Relaxed structures from a DFT study of these cases:
- MoO2Cl2 adsorbed on a full inhibitor layer of hexanethiol (bound by HexSH → C6H13S* + ½ H2; 5.6 per nm²) on bare TiN(100)
- the reaction [C6H13S]* + MoO2Cl2 → Cl* + [C6H13S]MoO2Cl at a full inhibitor layer of hexanethiol (bound by HexSH → C6H13S* + ½ H2; 5.6 per nm²) on bare TiN(100)
- the reaction MoO2Cl2 → MoO2Cl* + Cl* at a full inhibitor layer of hexanethiol (bound by HexSH → C6H13S* + ½ H2; 5.6 per nm²) on bare TiN(100)
- MoO2Cl2 adsorbed on a full inhibitor layer of hexanethiol (bound by HexSH → C6H13S* + ½ H2; 5.6 per nm²), less one molecule per cell, on bare TiN(100)
- the reaction [C6H13S]* + MoO2Cl2 → Cl* + [C6H13S]MoO2Cl at a full inhibitor layer of hexanethiol (bound by HexSH → C6H13S* + ½ H2; 5.6 per nm²), less one molecule per cell, on bare TiN(100)

They can include metastable forms and reference structures, such as a clean host or a free molecule. Learned potentials proposed many of the starting structures, and made any amorphous part.

A slab (C60Cl2H130MoN80O2S10Ti80), relaxed in r2SCAN+rVV10 with the first 80 atoms held:
365
Lattice="13.3585 0 0 0 13.3585 0 0 0 32.5" pbc="T T F"
N 0 0 6
N 6.679 0 6
Ti 4.676 0.668 6
Ti 11.355 0.668 6
N 2.672 1.336 6
N 9.351 1.336 6
Ti 0.668 2.004 6
Ti 7.347 2.004 6
N 5.343 2.672 6
N 12.023 2.672 6
Ti 3.34 3.34 6
Ti 10.019 3.34 6
N 1.336 4.008 6
N 8.015 4.008 6
Ti 6.011 4.676 6
Ti 12.691 4.676 6
N 4.008 5.343 6
N 10.687 5.343 6
Ti 2.004 6.011 6
Ti 8.683 6.011 6
N 0 6.679 6
N 6.679 6.679 6
Ti 4.676 7.347 6
Ti 11.355 7.347 6
N 2.672 8.015 6
N 9.351 8.015 6
Ti 0.668 8.683 6
Ti 7.347 8.683 6
N 5.343 9.351 6
N 12.023 9.351 6
Ti 3.34 10.019 6
Ti 10.019 10.019 6
N 1.336 10.687 6
N 8.015 10.687 6
Ti 6.011 11.355 6
Ti 12.691 11.355 6
N 4.008 12.023 6
N 10.687 12.023 6
Ti 2.004 12.691 6
Ti 8.683 12.691 6
Ti 0 0 8.112
Ti 6.679 0 8.112
N 4.676 0.668 8.112
N 11.355 0.668 8.112
Ti 2.672 1.336 8.112
Ti 9.351 1.336 8.112
N 0.668 2.004 8.112
N 7.347 2.004 8.112
Ti 5.343 2.672 8.112
Ti 12.023 2.672 8.112
N 3.34 3.34 8.112
N 10.019 3.34 8.112
Ti 1.336 4.008 8.112
Ti 8.015 4.008 8.112
N 6.011 4.676 8.112
N 12.691 4.676 8.112
Ti 4.008 5.343 8.112
Ti 10.687 5.343 8.112
N 2.004 6.011 8.112
N 8.683 6.011 8.112
Ti 0 6.679 8.112
Ti 6.679 6.679 8.112
N 4.676 7.347 8.112
N 11.355 7.347 8.112
Ti 2.672 8.015 8.112
Ti 9.351 8.015 8.112
N 0.668 8.683 8.112
N 7.347 8.683 8.112
Ti 5.343 9.351 8.112
Ti 12.023 9.351 8.112
N 3.34 10.019 8.112
N 10.019 10.019 8.112
Ti 1.336 10.687 8.112
Ti 8.015 10.687 8.112
N 6.011 11.355 8.112
N 12.691 11.355 8.112
Ti 4.008 12.023 8.112
Ti 10.687 12.023 8.112
N 2.004 12.691 8.112
N 8.683 12.691 8.112
Ti 4.686 0.673 10.223
Ti 11.341 0.661 10.235
Ti 0.679 2.009 10.222
Ti 7.334 1.997 10.235
Ti 3.327 3.333 10.235
Ti 10.03 3.345 10.223
Ti 6.023 4.681 10.223
Ti 12.677 4.669 10.235
Ti 2.015 6.017 10.223
Ti 8.67 6.004 10.235
Ti 4.662 7.34 10.235
Ti 11.366 7.352 10.223
Ti 0.654 8.676 10.235
Ti 7.358 8.688 10.223
Ti 3.35 10.024 10.223
Ti 10.006 10.012 10.235
Ti 5.998 11.348 10.235
Ti 12.701 11.36 10.223
Ti 1.99 12.684 10.235
Ti 8.694 12.696 10.223
N 13.352 0.008 10.266
N 2.675 1.326 10.269
N 9.345 1.344 10.266
N 5.337 2.68 10.266
N 12.026 2.662 10.269
N 1.33 4.016 10.266
N 8.019 3.998 10.269
N 4.011 5.333 10.269
N 10.681 5.352 10.267
N 0.004 6.669 10.269
N 6.673 6.687 10.266
N 2.665 8.023 10.266
N 9.355 8.005 10.269
N 5.347 9.341 10.269
N 12.016 9.359 10.267
N 1.339 10.677 10.269
N 8.009 10.695 10.266
N 4.001 12.031 10.266
N 10.691 12.013 10.269
N 6.683 13.348 10.269
N 11.285 0.635 12.292
N 4.735 0.698 12.256
N 0.728 2.034 12.255
N 7.278 1.971 12.292
N 3.271 3.307 12.293
N 10.078 3.37 12.256
N 12.622 4.643 12.293
N 6.071 4.706 12.255
N 2.063 6.042 12.255
N 8.614 5.979 12.293
N 4.606 7.315 12.293
N 11.414 7.377 12.256
N 0.599 8.651 12.293
N 7.406 8.713 12.256
N 3.399 10.049 12.256
N 9.95 9.986 12.292
N 5.942 11.322 12.291
N 12.749 11.385 12.257
N 1.934 12.658 12.291
N 8.743 12.721 12.255
Ti 13.349 0.022 12.377
Ti 2.685 1.314 12.373
Ti 9.342 1.359 12.378
Ti 12.036 2.65 12.374
Ti 5.335 2.693 12.378
Ti 1.327 4.03 12.378
Ti 8.029 3.985 12.375
Ti 4.022 5.32 12.374
Ti 10.678 5.366 12.379
Ti 0.014 6.656 12.374
Ti 6.671 6.701 12.378
Ti 2.663 8.037 12.378
Ti 9.365 7.992 12.374
Ti 5.357 9.328 12.373
Ti 12.013 9.374 12.378
Ti 1.349 10.664 12.374
Ti 8.006 10.709 12.376
Ti 3.998 12.045 12.377
Ti 10.7 12 12.374
Ti 6.693 13.336 12.373
S 3.586 0.083 14.506
S 12.942 1.421 14.506
S 8.939 2.753 14.511
S 4.936 4.085 14.51
S 0.93 5.425 14.509
S 10.276 6.761 14.512
S 6.268 8.092 14.51
S 2.259 9.434 14.51
S 11.605 10.771 14.512
S 7.601 12.103 14.503
H 5.417 11.291 15.141
H 10.76 0.618 15.166
H 6.761 1.944 15.177
H 2.758 3.276 15.174
H 12.11 4.618 15.174
H 8.097 5.951 15.174
H 4.088 7.279 15.165
H 0.077 8.626 15.165
H 9.422 9.966 15.167
H 1.397 12.642 15.151
C 11.718 0.759 15.678
C 7.721 2.085 15.687
C 3.717 3.419 15.685
C 13.069 4.762 15.685
C 9.055 6.096 15.687
C 5.044 7.424 15.68
C 1.033 8.772 15.681
C 10.377 10.111 15.683
C 6.369 11.437 15.664
C 2.352 12.782 15.67
H 8.08 1.096 15.983
H 4.076 2.432 15.985
H 0.068 3.776 15.988
H 9.414 5.11 15.989
H 5.403 6.438 15.981
H 1.391 7.786 15.986
H 10.734 9.125 15.989
H 6.725 10.451 15.97
H 2.704 11.794 15.974
H 12.074 13.129 15.979
H 1.788 1.304 16.539
H 4.474 9.302 16.55
H 0.465 10.653 16.545
H 9.814 11.995 16.545
H 5.797 13.319 16.525
H 11.157 2.638 16.551
H 7.157 3.958 16.571
H 3.153 5.297 16.56
H 12.506 6.643 16.553
H 8.488 7.975 16.557
C 2.196 0.344 16.871
C 11.57 1.679 16.88
C 7.572 2.999 16.895
C 3.566 4.338 16.888
C 12.918 5.685 16.885
C 8.9 7.016 16.888
C 4.887 8.344 16.881
C 0.876 9.694 16.88
C 10.219 11.035 16.881
C 6.201 12.358 16.861
H 3.189 0.551 17.289
H 12.566 1.889 17.29
H 8.568 3.208 17.306
H 4.56 4.545 17.303
H 0.554 5.894 17.299
H 9.893 7.226 17.305
H 5.879 8.554 17.299
H 1.867 9.903 17.299
H 11.21 11.241 17.304
H 7.188 12.563 17.293
H 4.305 11.572 17.524
H 9.688 0.899 17.593
H 5.693 2.203 17.595
H 1.682 3.551 17.587
H 11.034 4.901 17.585
H 7.014 6.229 17.582
H 3.002 7.555 17.575
H 12.346 8.911 17.569
H 8.326 10.258 17.565
H 0.307 12.926 17.568
C 5.303 11.762 17.938
C 10.699 1.085 17.98
C 6.7 2.395 17.989
C 2.689 3.74 17.982
C 12.041 5.09 17.98
C 8.02 6.419 17.98
C 4.007 7.746 17.973
C 13.35 9.101 17.97
C 9.328 10.447 17.97
C 1.315 13.109 17.963
H 5.697 10.783 18.235
H 1.708 12.126 18.249
H 11.096 0.104 18.266
H 7.102 1.416 18.275
H 3.088 2.76 18.269
H 12.439 4.112 18.271
H 8.418 5.44 18.272
H 4.406 6.768 18.265
H 0.388 8.123 18.264
H 9.721 9.469 18.269
H 4.777 0.267 18.885
H 0.807 1.61 18.926
H 10.2 2.948 18.937
H 6.186 4.253 18.949
H 2.178 5.599 18.941
H 11.53 6.954 18.932
H 7.505 8.283 18.931
H 3.491 9.61 18.92
H 12.834 10.966 18.918
H 8.815 12.318 18.909
C 1.226 0.634 19.2
C 10.618 1.973 19.214
C 6.601 3.277 19.227
C 2.594 4.624 19.219
C 11.945 5.979 19.213
C 7.918 7.307 19.214
C 3.906 8.636 19.205
C 13.247 9.991 19.202
C 9.22 11.342 19.199
C 5.186 12.648 19.169
H 2.24 0.837 19.567
H 11.636 2.176 19.574
H 7.612 3.478 19.607
H 3.607 4.825 19.593
H 12.957 6.181 19.589
H 8.928 7.509 19.595
H 4.917 8.841 19.582
H 0.899 10.194 19.582
H 10.228 11.54 19.587
H 6.191 12.849 19.563
H 10.1 5.161 19.945
H 6.07 6.489 19.938
H 2.061 7.819 19.939
H 11.402 9.171 19.93
H 7.363 10.532 19.91
H 3.329 11.83 19.881
H 12.748 13.171 19.949
H 8.783 1.166 19.986
H 4.757 2.45 19.95
H 0.752 3.803 19.954
C 0.399 0.023 20.323
C 9.798 1.372 20.347
C 5.76 2.667 20.341
C 1.76 4.013 20.336
C 11.106 5.372 20.329
C 7.074 6.701 20.327
C 3.067 8.033 20.323
C 12.406 9.386 20.317
C 8.364 10.746 20.308
C 4.333 12.038 20.272
H 10.222 0.399 20.619
H 6.188 1.702 20.629
H 2.185 3.041 20.609
H 11.53 4.401 20.606
H 7.496 5.73 20.608
H 3.491 7.064 20.606
H 12.832 8.418 20.6
H 8.782 9.776 20.6
H 4.755 11.067 20.552
H 0.827 12.41 20.593
H 3.782 0.528 21.284
H 13.227 1.872 21.333
H 5.212 4.524 21.327
H 1.218 5.86 21.343
H 10.558 7.22 21.332
H 6.524 8.554 21.32
H 2.517 9.888 21.313
H 11.848 11.238 21.308
H 7.811 12.611 21.286
H 9.279 3.227 21.35
C 8.243 11.638 21.536
C 4.234 12.917 21.508
C 0.309 0.899 21.565
C 9.727 2.257 21.584
C 5.644 3.55 21.575
C 1.661 4.888 21.577
C 11.003 6.25 21.568
C 6.966 7.583 21.562
C 2.961 8.919 21.557
C 12.296 10.271 21.551
H 5.233 13.114 21.905
H 1.297 1.079 21.994
H 10.725 2.446 21.989
H 6.626 3.726 22.022
H 2.649 5.071 22.007
H 11.99 6.438 22
H 7.95 7.771 21.999
H 3.946 9.111 21.99
H 13.28 10.465 21.985
H 9.221 11.825 21.986
H 13.051 0.43 22.336
H 5.012 3.085 22.335
H 1.047 4.416 22.347
H 10.388 5.778 22.337
H 6.346 7.116 22.33
H 2.344 8.453 22.328
H 11.679 9.802 22.321
H 7.608 11.181 22.298
H 3.642 12.445 22.296
H 9.124 1.794 22.366
O 6.98 1.01 23.381
O 4.43 1.353 24.316
Mo 5.923 0.646 24.643
Cl 5.703 11.761 24.844
Cl 6.746 1.474 26.575

A slab (C60Cl2H130MoN80O2S10Ti80), relaxed in r2SCAN+rVV10 with the first 80 atoms held:
365
Lattice="13.3585 0 0 0 13.3585 0 0 0 32.5" pbc="T T F"
N 0 0 6
N 6.679 0 6
Ti 4.676 0.668 6
Ti 11.355 0.668 6
N 2.672 1.336 6
N 9.351 1.336 6
Ti 0.668 2.004 6
Ti 7.347 2.004 6
N 5.343 2.672 6
N 12.023 2.672 6
Ti 3.34 3.34 6
Ti 10.019 3.34 6
N 1.336 4.008 6
N 8.015 4.008 6
Ti 6.011 4.676 6
Ti 12.691 4.676 6
N 4.008 5.343 6
N 10.687 5.343 6
Ti 2.004 6.011 6
Ti 8.683 6.011 6
N 0 6.679 6
N 6.679 6.679 6
Ti 4.676 7.347 6
Ti 11.355 7.347 6
N 2.672 8.015 6
N 9.351 8.015 6
Ti 0.668 8.683 6
Ti 7.347 8.683 6
N 5.343 9.351 6
N 12.023 9.351 6
Ti 3.34 10.019 6
Ti 10.019 10.019 6
N 1.336 10.687 6
N 8.015 10.687 6
Ti 6.011 11.355 6
Ti 12.691 11.355 6
N 4.008 12.023 6
N 10.687 12.023 6
Ti 2.004 12.691 6
Ti 8.683 12.691 6
Ti 0 0 8.112
Ti 6.679 0 8.112
N 4.676 0.668 8.112
N 11.355 0.668 8.112
Ti 2.672 1.336 8.112
Ti 9.351 1.336 8.112
N 0.668 2.004 8.112
N 7.347 2.004 8.112
Ti 5.343 2.672 8.112
Ti 12.023 2.672 8.112
N 3.34 3.34 8.112
N 10.019 3.34 8.112
Ti 1.336 4.008 8.112
Ti 8.015 4.008 8.112
N 6.011 4.676 8.112
N 12.691 4.676 8.112
Ti 4.008 5.343 8.112
Ti 10.687 5.343 8.112
N 2.004 6.011 8.112
N 8.683 6.011 8.112
Ti 0 6.679 8.112
Ti 6.679 6.679 8.112
N 4.676 7.347 8.112
N 11.355 7.347 8.112
Ti 2.672 8.015 8.112
Ti 9.351 8.015 8.112
N 0.668 8.683 8.112
N 7.347 8.683 8.112
Ti 5.343 9.351 8.112
Ti 12.023 9.351 8.112
N 3.34 10.019 8.112
N 10.019 10.019 8.112
Ti 1.336 10.687 8.112
Ti 8.015 10.687 8.112
N 6.011 11.355 8.112
N 12.691 11.355 8.112
Ti 4.008 12.023 8.112
Ti 10.687 12.023 8.112
N 2.004 12.691 8.112
N 8.683 12.691 8.112
Ti 4.686 0.673 10.223
Ti 11.341 0.661 10.235
Ti 0.679 2.009 10.223
Ti 7.334 1.997 10.235
Ti 3.327 3.333 10.234
Ti 10.03 3.345 10.223
Ti 6.023 4.681 10.223
Ti 12.677 4.669 10.235
Ti 2.015 6.017 10.223
Ti 8.67 6.005 10.235
Ti 4.662 7.34 10.235
Ti 11.366 7.352 10.224
Ti 0.655 8.676 10.235
Ti 7.358 8.688 10.223
Ti 3.351 10.024 10.223
Ti 10.006 10.012 10.235
Ti 5.998 11.348 10.235
Ti 12.701 11.36 10.223
Ti 1.99 12.684 10.234
Ti 8.694 12.696 10.223
N 13.352 0.008 10.266
N 2.675 1.326 10.268
N 9.345 1.344 10.266
N 5.337 2.68 10.266
N 12.026 2.662 10.268
N 1.33 4.016 10.266
N 8.019 3.998 10.268
N 4.011 5.334 10.268
N 10.681 5.351 10.266
N 0.003 6.67 10.269
N 6.673 6.687 10.266
N 2.666 8.023 10.266
N 9.354 8.006 10.269
N 5.347 9.341 10.268
N 12.017 9.359 10.266
N 1.339 10.677 10.268
N 8.009 10.695 10.266
N 4.001 12.031 10.266
N 10.69 12.013 10.268
N 6.683 13.349 10.268
N 11.286 0.636 12.29
N 4.734 0.697 12.258
N 0.727 2.034 12.256
N 7.279 1.972 12.291
N 3.272 3.308 12.291
N 10.077 3.37 12.257
N 12.623 4.644 12.292
N 6.07 4.705 12.256
N 2.063 6.041 12.256
N 8.615 5.979 12.292
N 4.607 7.315 12.291
N 11.413 7.377 12.258
N 0.6 8.651 12.292
N 7.406 8.713 12.257
N 3.398 10.049 12.257
N 9.951 9.987 12.291
N 5.943 11.323 12.291
N 12.749 11.385 12.257
N 1.934 12.658 12.289
N 8.742 12.721 12.256
Ti 13.349 0.023 12.376
Ti 2.685 1.313 12.371
Ti 9.342 1.359 12.377
Ti 12.036 2.65 12.371
Ti 5.334 2.694 12.377
Ti 1.327 4.03 12.377
Ti 8.029 3.985 12.372
Ti 4.021 5.32 12.371
Ti 10.678 5.366 12.379
Ti 0.014 6.656 12.372
Ti 6.67 6.702 12.377
Ti 2.663 8.038 12.377
Ti 9.365 7.992 12.372
Ti 5.357 9.328 12.371
Ti 12.013 9.374 12.378
Ti 1.349 10.664 12.371
Ti 8.006 10.709 12.376
Ti 3.997 12.045 12.376
Ti 10.7 12 12.371
Ti 6.693 13.336 12.37
S 3.583 0.081 14.51
S 12.94 1.421 14.506
S 8.937 2.753 14.512
S 4.937 4.083 14.511
S 0.931 5.423 14.511
S 10.278 6.758 14.515
S 6.27 8.09 14.511
S 2.262 9.431 14.511
S 11.61 10.768 14.513
S 7.603 12.101 14.506
H 5.42 11.289 15.145
H 1.393 12.64 15.146
H 10.755 0.621 15.162
H 6.758 1.948 15.179
H 2.758 3.275 15.178
H 12.111 4.618 15.18
H 8.099 5.949 15.181
H 4.091 7.275 15.167
H 0.081 8.623 15.17
H 9.429 9.961 15.17
C 11.713 0.76 15.676
C 7.718 2.086 15.689
C 3.718 3.417 15.687
C 13.071 4.759 15.689
C 9.058 6.094 15.692
C 5.048 7.421 15.681
C 1.038 8.768 15.684
C 10.385 10.107 15.685
C 6.372 11.435 15.667
C 2.346 12.781 15.67
H 8.075 1.097 15.984
H 4.076 2.428 15.985
H 0.07 3.771 15.989
H 9.417 5.108 15.994
H 5.408 6.434 15.983
H 1.396 7.781 15.988
H 10.742 9.121 15.991
H 6.728 10.449 15.973
H 2.696 11.793 15.976
H 12.066 13.129 15.977
H 1.775 1.304 16.532
H 11.147 2.637 16.548
H 9.819 11.99 16.547
H 5.8 13.316 16.529
H 7.155 3.959 16.573
H 3.154 5.292 16.566
H 12.51 6.638 16.562
H 8.49 7.973 16.562
H 4.471 9.295 16.553
H 0.468 10.646 16.551
C 2.183 0.345 16.868
C 11.563 1.68 16.878
C 7.571 3 16.896
C 3.57 4.333 16.892
C 12.923 5.679 16.891
C 8.905 7.015 16.893
C 4.889 8.339 16.883
C 0.883 9.689 16.884
C 10.227 11.031 16.883
C 6.203 12.355 16.865
H 3.173 0.553 17.29
H 12.558 1.892 17.288
H 8.567 3.209 17.306
H 4.565 4.543 17.304
H 0.56 5.888 17.303
H 9.898 7.227 17.307
H 5.881 8.554 17.299
H 1.875 9.901 17.3
H 11.218 11.239 17.305
H 7.189 12.559 17.3
H 4.305 11.565 17.517
H 9.683 0.893 17.589
H 5.692 2.208 17.602
H 1.689 3.544 17.597
H 11.041 4.893 17.593
H 7.023 6.224 17.593
H 3.01 7.539 17.58
H 12.358 8.9 17.58
H 8.336 10.248 17.566
H 0.291 12.926 17.559
C 5.301 11.758 17.938
C 10.693 1.083 17.977
C 6.701 2.396 17.993
C 2.697 3.733 17.988
C 12.048 5.083 17.987
C 8.028 6.419 17.989
C 4.014 7.737 17.977
C 0.004 9.094 17.978
C 9.338 10.442 17.972
C 1.297 13.111 17.957
H 5.695 10.781 18.239
H 1.69 12.13 18.247
H 11.094 0.104 18.264
H 7.102 1.416 18.275
H 3.098 2.753 18.272
H 12.448 4.105 18.277
H 8.43 5.443 18.283
H 4.42 6.762 18.269
H 0.405 8.117 18.271
H 9.734 9.465 18.274
H 4.763 0.263 18.876
H 0.775 1.611 18.915
H 10.188 2.946 18.933
H 11.539 6.947 18.938
H 7.507 8.284 18.933
H 3.484 9.596 18.922
H 12.844 10.958 18.924
H 8.82 12.315 18.903
H 6.199 4.256 18.956
H 2.187 5.59 18.951
C 1.204 0.641 19.191
C 10.607 1.972 19.211
C 6.609 3.277 19.232
C 2.606 4.615 19.226
C 11.953 5.972 19.22
C 7.926 7.312 19.219
C 3.909 8.627 19.208
C 13.26 9.985 19.209
C 9.225 11.339 19.198
C 5.171 12.646 19.167
H 2.219 0.855 19.551
H 11.623 2.176 19.575
H 7.622 3.472 19.61
H 3.62 4.818 19.596
H 12.965 6.173 19.597
H 8.937 7.521 19.595
H 4.919 8.841 19.583
H 0.913 10.19 19.587
H 10.231 11.54 19.589
H 6.171 12.849 19.572
H 3.313 11.808 19.848
H 2.074 7.791 19.946
H 11.417 9.163 19.94
H 7.368 10.524 19.904
H 8.77 1.16 19.973
H 4.761 2.463 19.955
H 0.769 3.79 19.969
H 10.107 5.155 19.952
H 6.085 6.487 19.955
H 12.738 13.164 19.957
C 0.391 0.026 20.322
C 9.783 1.369 20.34
C 5.765 2.671 20.345
C 1.777 4.001 20.346
C 11.113 5.366 20.336
C 7.09 6.707 20.338
C 3.078 8.018 20.328
C 12.421 9.379 20.326
C 8.365 10.747 20.306
C 4.304 12.036 20.258
H 10.207 0.397 20.614
H 6.186 1.701 20.632
H 2.205 3.03 20.616
H 11.536 4.395 20.615
H 7.519 5.741 20.624
H 3.514 7.054 20.614
H 12.848 8.411 20.608
H 8.788 9.782 20.608
H 4.734 11.075 20.56
H 0.829 12.418 20.592
H 3.698 0.528 21.229
H 13.21 1.873 21.331
H 9.264 3.226 21.338
H 5.267 4.542 21.329
H 10.565 7.216 21.334
H 6.53 8.562 21.327
H 2.501 9.866 21.312
H 11.862 11.23 21.317
H 7.793 12.615 21.265
H 1.236 5.845 21.358
C 8.232 11.648 21.526
C 4.158 12.928 21.481
C 0.302 0.905 21.562
C 9.701 2.253 21.577
C 5.657 3.553 21.582
C 1.683 4.875 21.588
C 11.01 6.247 21.574
C 6.98 7.596 21.57
C 2.964 8.907 21.558
C 12.312 10.264 21.559
H 5.143 13.147 21.903
H 1.293 1.096 21.982
H 10.695 2.435 21.996
H 2.673 5.062 22.013
H 11.996 6.436 22.005
H 7.965 7.793 22.001
H 3.949 9.118 21.984
H 13.296 10.46 21.992
H 9.207 11.847 21.978
H 6.633 3.689 22.055
H 13.056 0.433 22.34
H 4.99 3.11 22.324
H 10.394 5.778 22.344
H 6.367 7.128 22.343
H 2.36 8.434 22.336
H 11.697 9.794 22.331
H 7.599 11.193 22.291
H 3.548 12.456 22.255
H 9.085 1.794 22.351
H 1.074 4.401 22.361
O 6.879 0.95 23.382
Cl 3.87 1.42 24.545
Mo 5.92 0.469 24.683
Cl 5.727 11.573 24.711
O 6.667 0.976 26.099
